Relaxed structures from a DFT study of interstitial W in W5Si3 (I4/mcm)

They can include metastable forms and reference structures, such as a clean host or a free molecule. Learned potentials proposed many of the starting structures, and made any amorphous part.

A periodic cell (Si48W81), relaxed in r2SCAN:
129
Lattice="9.6182 -9.6182 0 -9.6182 -9.6182 0 9.6182 0 -9.881" pbc="T T T"
Si 11.229 -12.815 -9.876
W 12.26 -5.557 -9.863
W 8.869 -2.166 -9.863
W 13.696 -12.259 -9.849
W 11.785 -10.348 -9.849
W 7.44 -8.92 -9.799
W 10.38 -7.497 -9.761
W 5.506 -6.986 -9.799
Si 7.977 -6.449 -9.829
W 6.928 -4.046 -9.761
Si 4.731 -14.398 -8.692
W 9.607 -14.437 -8.672
Si 0.028 -9.695 -8.693
W 9.607 -4.818 -8.683
W 4.793 -9.632 -8.634
Si 9.601 -9.621 -8.618
W 14.421 -9.623 -8.644
Si 4.805 -4.825 -8.618
W 8.987 -17.187 -7.655
W 6.857 -15.057 -7.655
Si 6.442 -17.602 -7.551
W 12.301 -13.734 -7.485
W 10.31 -11.743 -7.485
W 2.642 -13.694 -7.407
Si 8.004 -12.814 -7.371
W 5.523 -12.274 -7.421
W 0.731 -11.784 -7.407
Si 3.186 -11.24 -7.395
Si 12.817 -11.227 -7.376
W 7.45 -10.361 -7.391
W 2.152 -8.903 -7.421
W 11.784 -8.89 -7.401
Si 6.412 -8.014 -7.375
W 8.88 -7.462 -7.374
W 4.065 -6.976 -7.391
W 13.707 -6.954 -7.42
Si 1.612 -6.421 -7.371
Si 11.235 -6.419 -7.393
W 6.964 -5.545 -7.374
Si 8.006 -3.191 -7.393
W 5.536 -2.642 -7.401
W 7.472 -0.719 -7.42
W 9.564 -14.48 -6.181
Si 4.801 -14.421 -6.193
Si 0.005 -9.625 -6.193
W 4.799 -9.627 -6.169
Si 9.618 -9.601 -6.173
W 14.482 -9.562 -6.179
Si 4.824 -4.808 -6.173
W 9.62 -4.806 -6.195
Si 7.795 -16.25 -5.878
Si 11.373 -12.671 -5.413
W 6.95 -13.713 -4.957
Si 1.622 -12.804 -4.959
W 8.969 -11.744 -4.955
W 11.794 -10.275 -4.951
W 0.713 -7.476 -4.958
W 2.682 -5.456 -4.955
W 4.15 -2.632 -4.951
Si 3.224 -17.593 -4.935
W 5.547 -16.516 -4.889
W 2.658 -15.146 -4.944
W 4.098 -12.279 -4.939
W -0.72 -11.768 -4.944
Si -3.167 -11.202 -4.935
Si 6.44 -11.243 -4.924
W 2.147 -10.327 -4.94
W -2.09 -8.879 -4.888
W 7.468 -8.899 -4.931
Si 3.183 -7.986 -4.924
W 10.361 -7.46 -4.939
W 5.527 -6.958 -4.931
Si 8.003 -6.422 -4.944
W 6.966 -4.064 -4.939
W -1.239 -6.046 -3.764
W 0.497 -4.311 -3.802
W -0.001 -14.427 -3.722
Si 4.779 -14.401 -3.686
W -4.798 -9.605 -3.703
Si 0.025 -9.647 -3.686
W 4.804 -9.622 -3.705
Si 9.623 -9.614 -3.706
Si 4.812 -4.803 -3.706
Si 8.007 -12.882 -2.556
Si 1.543 -6.419 -2.556
W 2.159 -18.514 -2.47
Si 1.608 -16.043 -2.496
W 2.626 -13.696 -2.477
Si -1.617 -12.818 -2.495
W -4.089 -12.267 -2.47
W 5.543 -12.293 -2.454
W 0.73 -11.8 -2.477
Si 3.189 -11.236 -2.476
W 7.464 -10.388 -2.472
W 2.133 -8.884 -2.454
Si -3.18 -7.987 -2.479
Si 6.411 -8.014 -2.479
W 8.877 -7.467 -2.494
W 4.038 -6.961 -2.472
W 6.959 -5.549 -2.494
Si 3.187 -1.621 -2.494
W 4.076 -16.57 -2.425
W -2.144 -10.349 -2.425
W 2.744 -4.114 -2.37
W 0.694 -2.063 -2.371
W -0.658 -7.75 -2.14
W -2.942 -5.465 -2.14
W -0.06 -4.868 -1.31
W -0.009 -14.435 -1.249
W -4.805 -9.613 -1.234
W 4.797 -9.629 -1.237
Si 9.606 -9.606 -1.24
Si 4.82 -4.82 -1.24
Si 4.662 -14.379 -1.145
Si 0.047 -9.764 -1.145
W 0.765 -17.095 -0.092
W -2.669 -13.661 -0.092
Si 1.595 -3.213 -0.069
Si -1.629 -16.055 -0.035
W 2.61 -15.189 -0.005
W -5.537 -12.258 -0.001
W -0.763 -11.816 -0.005
Si -3.209 -11.225 -0.009
Si 6.415 -11.222 -0.003
W -7.45 -10.345 -0.002
W 7.464 -8.909 -0.048
Si -6.417 -8.017 -0.009
Si 3.204 -8.011 -0.003
W 5.517 -6.962 -0.048

A periodic cell (Si48W81), relaxed in r2SCAN:
129
Lattice="9.6182 -9.6182 0 -9.6182 -9.6182 0 9.6182 0 -9.881" pbc="T T T"
Si 8.02 -16.065 -9.878
W 13.717 -12.28 -9.871
Si 16.051 -11.235 -9.869
W 11.797 -10.357 -9.865
W 17.099 -8.902 -9.86
Si 12.837 -8.012 -9.871
W 10.364 -7.468 -9.864
W 15.169 -6.941 -9.877
Si 8.015 -6.431 -9.857
W 12.31 -5.569 -9.872
W 6.951 -4.096 -9.879
W 4.11 -12.193 -9.801
Si 11.232 -3.326 -9.76
W 9.592 -14.41 -8.667
Si 4.813 -4.841 -8.652
Si 4.813 -14.396 -8.643
Si 0.151 -9.618 -8.647
W 2.837 -9.616 -8.646
W 5.284 -9.621 -8.646
Si 9.642 -9.619 -8.647
W 14.443 -9.619 -8.647
W 9.593 -4.827 -8.628
W 4.111 -7.044 -7.495
Si 1.614 -6.292 -7.537
Si 6.433 -17.62 -7.426
W 8.885 -17.08 -7.407
W 6.951 -15.141 -7.415
W 2.658 -13.766 -7.386
W 12.31 -13.668 -7.423
Si 8.016 -12.807 -7.437
W 5.582 -12.286 -7.38
W 10.364 -11.769 -7.43
W 0.753 -11.727 -7.403
Si 12.837 -11.225 -7.423
W 7.552 -10.33 -7.353
W 11.797 -8.88 -7.43
W 8.925 -7.467 -7.404
W 13.717 -6.957 -7.423
Si 11.236 -6.429 -7.414
W 6.968 -5.51 -7.408
Si 8.021 -3.172 -7.417
W 5.551 -2.678 -7.418
W 7.481 -0.717 -7.435
Si 6.492 -7.943 -7.235
Si 3.2 -11.372 -7.06
W 1.903 -8.532 -6.747
Si 4.812 -14.425 -6.169
W 9.601 -14.417 -6.182
W 4.747 -9.581 -6.196
Si 9.652 -9.609 -6.19
W 14.452 -9.62 -6.182
Si 4.796 -4.857 -6.195
W 9.611 -4.798 -6.168
Si -0.124 -9.644 -6.093
W 5.533 -16.574 -4.966
Si 7.964 -16.026 -4.994
Si 11.237 -12.838 -4.983
W 8.862 -11.781 -5.006
Si 6.407 -11.215 -4.999
W 11.773 -10.366 -5.016
Si 12.815 -8.01 -4.984
W 10.341 -7.449 -4.973
W 2.637 -5.568 -4.984
W 4.088 -2.68 -4.987
W 2.66 -15.161 -4.931
W 6.954 -13.698 -4.938
Si 1.62 -12.823 -4.931
W 4.103 -12.288 -4.871
W -0.733 -11.799 -4.925
W -2.191 -8.881 -4.903
W 7.47 -8.887 -4.931
W 5.522 -6.955 -4.927
Si 7.993 -6.418 -4.938
W 6.936 -4.095 -4.931
Si 6.423 -1.625 -4.948
W 2.092 -10.375 -4.762
Si 3.2 -7.995 -4.689
W 0.593 -7.444 -4.747
Si 9.578 -9.608 -3.767
W -0.002 -14.428 -3.707
Si 4.821 -14.428 -3.707
W -4.793 -9.599 -3.709
W 4.825 -9.638 -3.704
W -0.025 -4.81 -3.707
Si 4.766 -4.81 -3.707
Si -0.041 -9.629 -3.646
W 2.093 -18.48 -2.652
W 0.595 -2.175 -2.665
Si 3.2 -1.625 -2.723
W 4.103 -16.568 -2.542
Si 1.62 -16.032 -2.483
W 2.66 -13.695 -2.483
Si -1.625 -12.819 -2.476
W -4.097 -12.282 -2.486
W -2.148 -10.351 -2.483
W 7.428 -10.356 -2.51
Si 6.423 -7.994 -2.466
W 8.885 -7.438 -2.49
W -2.665 -5.539 -2.475
W 6.936 -5.524 -2.483
Si 7.965 -12.829 -2.42
W 5.533 -12.281 -2.448
W 0.723 -11.788 -2.441
Si 3.197 -11.227 -2.43
W 2.154 -8.872 -2.397
Si -3.211 -8.023 -2.415
W -0.757 -7.457 -2.406
W 4.089 -6.939 -2.427
Si 1.618 -6.4 -2.43
W 2.637 -4.052 -2.431
Si 9.494 -9.593 -1.321
W -0.007 -14.439 -1.246
Si 4.812 -14.431 -1.245
W -4.872 -9.656 -1.217
Si 0.034 -9.628 -1.223
W 4.834 -9.618 -1.231
W -0.018 -4.82 -1.231
Si 4.796 -4.763 -1.219
W -7.715 -10.703 -0.663
Si -6.42 -7.865 -0.356
Si -3.126 -11.296 -0.18
W -2.067 -8.907 -0.06
W 0.751 -17.128 -0.011
W 2.658 -15.09 -0.028
W -2.65 -13.728 -0.006
Si 1.618 -12.809 0
W -0.693 -11.77 -0.01
W -4.037 -6.952 -0.033
W -0.734 -2.158 -0.007

A periodic cell (Si48W81), relaxed in r2SCAN:
129
Lattice="9.6182 -9.6182 0 -9.6182 -9.6182 0 9.6182 0 -9.881" pbc="T T T"
Si 16.044 -11.232 -9.852
Si 12.812 -8.001 -9.852
W 12.29 -5.519 -9.857
W 8.907 -2.136 -9.857
W 12.272 -15.137 -9.833
Si 11.238 -12.807 -9.834
W 4.085 -12.255 -9.848
W 13.708 -12.255 -9.849
W 8.907 -11.772 -9.833
Si 6.429 -11.23 -9.82
W 2.171 -10.341 -9.848
W 11.789 -10.336 -9.849
W 7.48 -8.871 -9.82
Si 3.196 -7.997 -9.82
W 10.373 -7.443 -9.819
W 5.555 -6.947 -9.82
W 6.984 -4.053 -9.819
Si 11.241 -3.186 -9.84
W 9.595 -14.45 -8.622
Si 4.82 -14.424 -8.646
Si 0.003 -9.607 -8.646
W 4.816 -9.61 -8.614
Si 9.639 -9.605 -8.613
W 14.461 -9.584 -8.622
Si 4.821 -4.788 -8.613
W 9.624 -4.802 -8.615
Si 6.632 -17.413 -8.429
W 8.954 -17.09 -7.37
W 6.954 -15.092 -7.371
W 2.677 -13.705 -7.385
W 12.287 -13.677 -7.394
Si 8.023 -12.794 -7.384
W 5.546 -12.27 -7.39
W 10.367 -11.758 -7.394
W 0.721 -11.749 -7.385
Si 3.196 -11.231 -7.377
Si 12.835 -11.21 -7.411
W 7.481 -10.341 -7.387
W 2.156 -8.88 -7.39
W 11.796 -8.886 -7.382
Si 6.437 -7.989 -7.389
W 8.912 -7.444 -7.394
W 13.876 -6.996 -7.409
W 4.085 -6.945 -7.387
Si 1.633 -6.403 -7.384
Si 11.304 -6.423 -7.384
W 6.983 -5.514 -7.394
Si 8.003 -3.122 -7.385
W 5.54 -2.63 -7.383
W 7.43 -0.549 -7.408
Si 6.578 -17.468 -6.345
W 4.821 -9.605 -6.162
Si 9.636 -9.604 -6.163
Si 4.823 -4.79 -6.163
W 9.626 -4.8 -6.162
Si 4.796 -14.43 -6.142
W 9.624 -14.421 -6.147
Si -0.004 -9.63 -6.142
W 14.425 -9.618 -6.132
W 2.655 -15.152 -4.901
W 6.931 -13.658 -4.907
Si 1.622 -12.804 -4.934
W 4.085 -12.265 -4.929
W -0.726 -11.771 -4.9
W 8.912 -11.768 -4.936
Si 6.424 -11.219 -4.95
W 2.162 -10.342 -4.929
W 11.776 -10.346 -4.919
W 7.478 -8.877 -4.949
Si 3.207 -8.002 -4.95
Si 12.76 -8.024 -4.92
W 0.769 -7.496 -4.907
W 10.338 -7.442 -4.934
W 5.549 -6.949 -4.949
Si 8.013 -6.413 -4.931
W 2.658 -5.514 -4.936
W 6.984 -4.089 -4.934
Si 1.626 -3.182 -4.939
W 4.081 -2.65 -4.919
Si 6.403 -1.667 -4.924
W -1.692 -6.5 -4.799
W 5.298 -16.51 -4.643
W -2.085 -9.129 -4.641
W 0.011 -14.415 -3.687
W 4.823 -9.604 -3.697
Si 9.64 -9.607 -3.714
W 0.035 -4.773 -3.675
Si 4.819 -4.786 -3.714
Si 4.772 -14.343 -3.625
Si 0.083 -9.654 -3.624
W -4.818 -9.627 -3.646
W 7.482 -10.387 -2.565
W 4.039 -6.945 -2.565
Si 3.197 -11.229 -2.474
Si 6.431 -7.995 -2.508
W 8.905 -7.462 -2.492
W 6.964 -5.522 -2.491
W 2.662 -4.079 -2.461
W 0.729 -2.146 -2.461
W 2.173 -18.499 -2.448
Si 1.604 -16.036 -2.438
W 2.651 -13.698 -2.426
Si -1.61 -12.822 -2.438
Si 8.018 -12.816 -2.443
W -4.072 -12.253 -2.448
W 5.549 -12.247 -2.447
W 0.728 -11.776 -2.426
W 2.179 -8.877 -2.447
Si -3.161 -7.969 -2.432
W -0.666 -7.485 -2.412
Si 1.611 -6.409 -2.443
W -2.677 -5.474 -2.412
Si 3.196 -1.612 -2.41
W 4.046 -16.56 -2.301
W -2.134 -10.38 -2.3
Si 9.701 -9.641 -1.266
Si 4.786 -4.726 -1.266
W 0.017 -14.41 -1.215
Si 4.813 -14.392 -1.173
W -4.785 -9.593 -1.194
Si 0.034 -9.613 -1.173
W 4.807 -9.62 -1.233
W 0.012 -4.796 -1.206
W 7.557 -9.006 -0.28
W 5.421 -6.87 -0.279
Si -1.617 -16.043 -0.124
W 0.741 -17.085 -0.02
W -2.658 -13.685 -0.019
Si -1.602 -6.41 -0.002

A periodic cell (Si48W81), relaxed in r2SCAN:
129
Lattice="9.6182 -9.6182 0 -9.6182 -9.6182 0 9.6182 0 -9.881" pbc="T T T"
Si 11.221 -12.819 -9.874
W 13.687 -12.259 -9.866
W 8.889 -11.782 -9.874
Si 16.04 -11.231 -9.867
W 11.772 -10.352 -9.85
W 7.46 -8.881 -9.879
W 17.076 -8.881 -9.879
W 15.151 -6.958 -9.871
Si 7.995 -16.04 -9.838
Si 12.795 -7.992 -9.833
W 12.334 -5.478 -9.759
W 8.933 -2.104 -9.774
W 10.282 -7.518 -9.703
W 6.917 -4.109 -9.742
Si 0.016 -9.583 -8.654
W 4.813 -9.622 -8.669
Si 4.782 -4.818 -8.65
W 9.607 -4.819 -8.693
Si 4.842 -14.399 -8.638
W 9.608 -14.429 -8.599
Si 9.596 -9.657 -8.623
W 14.438 -9.599 -8.635
W 12.298 -13.671 -7.461
W 2.181 -8.918 -7.485
W 4.109 -6.98 -7.479
W 8.895 -17.101 -7.41
W 6.939 -15.142 -7.395
W 2.635 -13.671 -7.388
Si 7.991 -12.8 -7.393
W 5.51 -12.245 -7.448
W 0.742 -11.79 -7.406
W 10.352 -11.765 -7.427
Si 3.194 -11.226 -7.423
Si 12.817 -11.217 -7.396
W 7.447 -10.327 -7.431
W 11.774 -8.893 -7.39
Si 6.414 -8.011 -7.432
W 8.856 -7.457 -7.371
W 13.704 -6.965 -7.422
Si 1.626 -6.421 -7.398
Si 11.232 -6.422 -7.412
W 6.986 -5.565 -7.405
Si 7.998 -3.187 -7.418
W 5.531 -2.636 -7.414
W 7.458 -0.713 -7.435
Si 6.436 -17.6 -7.341
Si 4.726 -14.434 -6.21
Si -0.015 -9.704 -6.231
W 4.807 -9.609 -6.187
Si 9.631 -9.581 -6.193
W 14.437 -9.605 -6.169
Si 4.902 -4.778 -6.233
W 9.61 -4.815 -6.204
W 9.633 -14.378 -6.072
W 2.872 -5.503 -5.168
W 6.774 -13.63 -5.11
W 0.76 -7.676 -5.149
W 4.057 -12.26 -4.973
W 8.899 -11.66 -5.044
W 2.16 -10.345 -4.982
W 7.467 -8.881 -4.964
W 5.536 -6.959 -4.974
W 5.436 -16.564 -4.931
W 2.628 -15.163 -4.936
Si 1.597 -12.82 -4.945
W -0.732 -11.792 -4.943
Si 6.405 -11.195 -4.909
W 11.768 -10.359 -4.937
W -2.138 -8.971 -4.936
Si 3.215 -8.002 -4.948
Si 12.787 -8.013 -4.931
W 10.333 -7.458 -4.933
Si 8.003 -6.418 -4.933
W 6.981 -4.088 -4.939
W 4.073 -2.661 -4.949
Si 6.421 -1.633 -4.936
W -1.643 -6.44 -4.782
Si 1.604 -3.23 -4.799
W -0.01 -14.431 -3.702
Si 4.758 -14.402 -3.715
Si 8.748 -13.698 -3.704
Si 0.014 -9.658 -3.714
W -4.802 -9.61 -3.703
W 4.795 -9.604 -3.702
Si 9.611 -9.596 -3.709
W 0.859 -5.624 -3.717
Si 4.836 -4.805 -3.717
Si -3.133 -7.933 -2.575
W 2.147 -18.514 -2.475
Si 1.604 -16.044 -2.469
W 2.629 -13.703 -2.464
Si -1.62 -12.817 -2.458
W -4.083 -12.27 -2.474
W 5.456 -12.258 -2.475
W 0.71 -11.789 -2.466
Si 3.175 -11.237 -2.479
W 7.454 -10.277 -2.472
W 2.149 -8.969 -2.462
Si 6.406 -7.987 -2.477
W 8.879 -7.457 -2.464
W 4.107 -6.944 -2.471
W 6.966 -5.535 -2.465
W -2.735 -5.387 -2.475
W 2.717 -4.121 -2.464
W 0.632 -2.144 -2.503
Si 3.172 -1.624 -2.481
W 4.079 -16.569 -2.447
W -2.144 -10.341 -2.443
W -0.608 -7.565 -2.446
Si 7.82 -12.632 -1.901
Si 1.754 -6.61 -1.792
W -0.036 -4.777 -1.361
W -4.784 -9.591 -1.254
W -0.011 -14.438 -1.21
Si 4.777 -14.409 -1.226
Si 0.008 -9.652 -1.209
W 4.794 -9.604 -1.219
Si 9.613 -9.608 -1.237
Si 4.83 -4.803 -1.226
Si -1.609 -6.412 -0.158
Si 1.603 -3.212 -0.095
W 0.73 -17.072 -0.033
W 2.643 -15.158 -0.009
W -2.646 -13.692 -0.015
W -5.544 -12.259 -0.018
Si -3.192 -11.232 -0.024
W -7.465 -10.363 -0.04
Si -6.422 -8.006 -0.023
W -4.062 -6.957 -0.026

A periodic cell (Si48W81), relaxed in r2SCAN:
129
Lattice="9.6182 -9.6182 0 -9.6182 -9.6182 0 9.6182 0 -9.881" pbc="T T T"
W 12.279 -15.17 -9.854
W 11.77 -10.357 -9.854
W 2.139 -10.345 -9.867
Si 3.189 -8.014 -9.875
Si 12.808 -8.028 -9.861
W 12.263 -5.565 -9.87
W 13.713 -12.282 -9.843
Si 16.061 -11.244 -9.81
W 7.452 -8.935 -9.836
W 17.082 -8.895 -9.84
W 10.345 -7.513 -9.815
W 5.522 -6.991 -9.804
Si 8.009 -6.47 -9.788
Si 11.211 -3.216 -9.829
W 6.936 -4.095 -9.722
W 8.935 -2.12 -9.717
Si 4.753 -14.461 -8.729
W 9.685 -14.501 -8.653
W 4.766 -9.659 -8.63
Si 9.589 -9.658 -8.616
Si 0.007 -9.581 -8.594
W 14.443 -9.614 -8.618
Si 4.794 -4.835 -8.593
W 9.614 -4.842 -8.587
Si 8.08 -12.813 -7.833
W 5.284 -12.244 -7.7
W 6.911 -15.175 -7.636
W 8.895 -17.077 -7.362
W 2.636 -13.714 -7.411
W 12.291 -13.725 -7.39
W 10.374 -11.777 -7.421
Si 12.814 -11.248 -7.413
W 2.144 -8.884 -7.388
W 11.752 -8.927 -7.394
Si 6.419 -8.07 -7.397
W 8.874 -7.508 -7.367
W 4.081 -6.982 -7.367
W 13.707 -6.991 -7.446
Si 11.23 -6.462 -7.373
W 6.961 -5.593 -7.354
Si 7.992 -3.213 -7.351
W 5.526 -2.669 -7.366
W 7.46 -0.726 -7.383
Si 6.432 -17.617 -7.283
W 0.715 -11.777 -7.35
Si 3.117 -11.218 -7.278
W 7.451 -10.441 -7.308
Si 1.612 -6.431 -7.324
Si 4.747 -14.469 -6.225
W 9.587 -14.375 -6.169
W 14.404 -9.64 -6.155
Si 9.601 -9.668 -6.144
Si -0.008 -9.62 -6.143
W 4.796 -9.624 -6.148
Si 4.818 -4.83 -6.146
W 9.626 -4.825 -6.141
W 6.811 -13.236 -5.922
W 5.332 -16.659 -4.908
W 7.781 -15.927 -4.929
W 2.663 -15.18 -4.914
Si 1.637 -12.826 -4.909
W 4.121 -12.319 -4.893
W -0.737 -11.786 -4.909
W 8.935 -11.804 -4.866
Si -3.198 -11.241 -4.921
W 11.754 -10.374 -4.912
W 2.139 -10.349 -4.917
W -2.158 -8.933 -4.913
W 7.484 -8.867 -4.906
Si 3.168 -8.011 -4.921
Si 12.733 -8.046 -4.931
W 0.689 -7.457 -4.917
W 10.321 -7.491 -4.92
W 5.527 -6.986 -4.915
Si 8.003 -6.428 -4.922
W 2.667 -5.539 -4.92
W 6.964 -4.093 -4.923
Si 1.63 -3.201 -4.949
W 4.085 -2.678 -4.923
Si 6.423 -11.141 -4.796
Si 7.428 -13.689 -3.845
W 0.007 -14.444 -3.69
Si 4.902 -14.45 -3.698
Si 9.618 -9.652 -3.668
W -4.829 -9.635 -3.689
Si 0.002 -9.634 -3.682
W 4.782 -9.625 -3.67
Si 4.814 -4.831 -3.701
W 0.125 -4.815 -3.627
W 2.146 -18.524 -2.451
Si 1.62 -16.066 -2.475
W 2.679 -13.739 -2.469
Si -1.601 -12.83 -2.479
W -4.074 -12.289 -2.49
W 0.752 -11.782 -2.477
Si 3.21 -11.276 -2.465
W 2.158 -8.932 -2.453
Si -3.188 -8.043 -2.519
Si 6.42 -8.034 -2.459
W -0.71 -7.494 -2.465
W 8.897 -7.488 -2.457
W 4.082 -6.987 -2.464
W 6.974 -5.575 -2.496
W 2.673 -4.106 -2.452
Si 3.191 -1.625 -2.471
W 4.08 -16.598 -2.411
W 5.554 -12.338 -2.381
W -2.146 -10.362 -2.45
W 7.473 -10.342 -2.425
Si 1.636 -6.476 -2.406
W 0.755 -2.154 -2.388
W -2.681 -5.659 -2.171
Si 8.052 -12.728 -1.919
Si 4.8 -4.842 -1.266
Si 4.78 -14.451 -1.171
W 0.029 -14.449 -1.238
W 4.808 -9.655 -1.204
W -4.81 -9.624 -1.222
Si 0.006 -9.619 -1.221
Si 9.617 -9.627 -1.192
W 0.046 -4.87 -1.162
W -2.662 -13.727 -0.13
W -5.608 -12.292 -0.119
W -0.695 -11.773 -0.062
W 0.74 -17.106 -0.013
Si -1.602 -16.064 -0.031
Si 1.633 -12.829 -0.001
Si -3.194 -11.258 -0.035
W 5.529 -6.999 -0.049

A periodic cell (Si48W81), relaxed in r2SCAN:
129
Lattice="9.6182 -9.6182 0 -9.6182 -9.6182 0 9.6182 0 -9.881" pbc="T T T"
Si 7.994 -16.016 -9.879
W 12.274 -15.13 -9.861
W 10.377 -7.47 -9.871
W 6.91 -4.112 -9.815
W 5.224 -6.981 -9.372
Si 8.072 -6.439 -9.406
Si 4.792 -14.393 -8.691
W 9.598 -14.401 -8.675
Si 0.018 -9.627 -8.687
W 4.771 -9.569 -8.656
Si 9.612 -9.604 -8.664
W 14.445 -9.597 -8.672
W 9.673 -4.745 -8.654
Si 4.752 -4.737 -8.563
W 8.937 -17.111 -7.461
W 6.929 -15.088 -7.489
Si 7.998 -12.776 -7.452
Si 12.802 -11.232 -7.475
W 13.672 -6.954 -7.528
Si 1.575 -6.408 -7.46
W 7.468 -0.759 -7.52
Si 6.45 -17.594 -7.394
W 2.656 -13.692 -7.437
W 12.251 -13.693 -7.407
W 5.529 -12.237 -7.442
W 0.736 -11.766 -7.429
W 10.327 -11.735 -7.449
Si 3.195 -11.232 -7.407
W 7.457 -10.316 -7.419
W 2.151 -8.9 -7.413
W 11.768 -8.888 -7.441
Si 11.229 -6.416 -7.428
Si 8.008 -3.204 -7.418
W 5.534 -2.638 -7.417
Si 6.427 -7.983 -7.31
W 8.923 -7.481 -7.338
W 6.928 -5.496 -7.287
W 3.966 -6.928 -7.167
Si 4.767 -14.393 -6.237
W 9.64 -14.386 -6.216
Si 0.039 -9.652 -6.23
W 4.794 -9.606 -6.18
Si 9.626 -9.613 -6.178
W 14.404 -9.629 -6.225
W 9.64 -4.8 -6.178
Si 4.787 -4.771 -6.123
W 7.924 -16.193 -5.172
W 5.342 -16.583 -5.132
W 6.911 -13.604 -5.083
W -2.131 -9.087 -5.095
W 2.663 -15.14 -4.967
Si 11.252 -12.769 -5.007
W 4.096 -12.271 -4.951
W -0.732 -11.784 -4.968
W 8.906 -11.736 -4.969
W 11.763 -10.336 -4.974
Si 12.759 -8.019 -4.951
W 0.798 -7.492 -4.992
W 4.074 -2.65 -4.951
Si 6.399 -1.663 -4.961
Si 1.625 -12.807 -4.93
Si 6.427 -11.185 -4.942
W 2.158 -10.349 -4.947
W 7.474 -8.875 -4.931
Si 3.208 -8.012 -4.865
W 10.353 -7.451 -4.917
W 5.555 -6.946 -4.883
Si 8.018 -6.417 -4.929
W 2.645 -5.514 -4.91
W 6.975 -4.087 -4.908
W -4.861 -9.668 -3.751
W 0.089 -4.724 -3.752
W 0.007 -14.43 -3.712
Si 4.886 -14.44 -3.733
Si 0.022 -9.665 -3.748
W 4.82 -9.613 -3.709
Si 9.624 -9.603 -3.715
Si 4.803 -4.791 -3.69
Si -3.119 -8.07 -3.106
Si -2.186 -5.312 -3.134
W -0.688 -7.537 -2.607
W 2.146 -18.519 -2.498
W 4.179 -16.563 -2.549
Si 1.656 -16.044 -2.486
W 2.696 -13.719 -2.491
Si -1.605 -12.808 -2.485
W -4.095 -12.253 -2.483
W 5.524 -12.234 -2.496
W 0.744 -11.778 -2.485
Si 3.192 -11.233 -2.491
W -2.138 -10.378 -2.492
W 7.47 -10.276 -2.468
W 2.15 -8.887 -2.485
Si 6.409 -7.979 -2.468
W 8.889 -7.442 -2.477
W 4.059 -6.944 -2.468
Si 1.585 -6.405 -2.451
W 6.965 -5.52 -2.46
W 2.662 -4.047 -2.458
W 0.723 -2.14 -2.475
Si 7.985 -12.713 -2.406
Si 3.213 -1.575 -2.395
W -2.976 -6.509 -1.375
W 0.011 -14.423 -1.255
Si -0.005 -9.601 -1.268
W 4.802 -9.611 -1.251
W -4.67 -9.456 -1.282
W -0.197 -4.917 -1.267
Si 4.831 -14.436 -1.217
Si 9.622 -9.605 -1.25
Si 4.809 -4.791 -1.248
Si -6.506 -8.016 -0.152
W 0.713 -17.064 -0.051
W -2.659 -13.646 -0.051
Si 1.587 -3.201 -0.122
Si 1.609 -12.796 -0.028
W 4.08 -12.26 -0.017
W -5.535 -12.244 -0.03
W -0.743 -11.745 -0.029
Si -3.204 -11.173 -0.012
Si 6.428 -11.238 -0.048
W -7.445 -10.345 -0.021
W 2.145 -10.346 -0.021
W -2.102 -8.856 -0.037
W 7.462 -8.863 -0.021
Si 3.189 -7.999 -0.032
W 5.534 -6.946 -0.034
W 2.638 -5.506 -0.045
W -0.719 -2.151 -0.013
